Relaxed structures: SrCaPBr

The outermost plane of Ca on both faces of a (110) film of SrCaPBr was replaced by Mg, Zn or Cd. The film has 12 atoms in its cell. They relaxed, at the in-plane lattice that an earlier step gave it.

A (110) film of SrCaPBr, about 9 Å thick (on the ordered crystal's own axes), relaxed in PBEsol (VASP):
12
Lattice="5.8469 0 0 0 6.1228 0 0 0 19.1301" pbc="T T F"
Ca 2.923 5.177 6.436
Br 2.923 2.115 6.499
P 0 5.177 6.456
Sr 0 2.115 6.643
P 0 2.115 9.565
Ca 2.923 2.115 9.565
Sr 0 5.177 9.565
Br 2.923 5.177 9.565
Sr 0 2.115 12.487
Br 2.923 2.115 12.631
P 0 5.177 12.674
Ca 2.923 5.177 12.694

A (110) film of SrCaPBr, about 9 Å thick (on the ordered crystal's own axes), with Mg for the outermost Ca, relaxed in PBEsol (VASP):
12
Lattice="5.8469 0 0 0 6.1228 0 0 0 19.2435" pbc="T T F"
Br 2.923 2.115 6.595
P 0 5.177 6.555
Mg 2.923 5.177 6.562
Sr 0 2.115 6.677
P 0 2.115 9.622
Ca 2.923 2.115 9.622
Sr 0 5.177 9.622
Br 2.923 5.177 9.622
Sr 0 2.115 12.566
Br 2.923 2.115 12.649
P 0 5.177 12.689
Mg 2.923 5.177 12.682

A (110) film of SrCaPBr, about 9 Å thick (on the ordered crystal's own axes), with Zn for the outermost Ca, relaxed in PBEsol (VASP):
12
Lattice="5.8469 0 0 0 6.1228 0 0 0 19.2435" pbc="T T F"
Zn 2.923 5.177 6.445
Br 2.923 2.115 6.635
P 0 5.177 6.609
Sr 0 2.115 6.656
P 0 2.115 9.622
Ca 2.923 2.115 9.622
Sr 0 5.177 9.622
Br 2.923 5.177 9.622
Sr 0 2.115 12.587
Br 2.923 2.115 12.609
P 0 5.177 12.634
Zn 2.923 5.177 12.798

A (110) film of SrCaPBr, about 9 Å thick (on the ordered crystal's own axes), with Cd for the outermost Ca, relaxed in PBEsol (VASP):
12
Lattice="5.8469 0 0 0 6.1228 0 0 0 19.2435" pbc="T T F"
Cd 2.923 5.177 6.27
Br 2.923 2.115 6.627
P 0 5.177 6.561
Sr 0 2.115 6.668
P 0 2.115 9.622
Ca 2.923 2.115 9.622
Sr 0 5.177 9.622
Br 2.923 5.177 9.622
Sr 0 2.115 12.575
Br 2.923 2.115 12.617
P 0 5.177 12.683
Cd 2.923 5.177 12.973
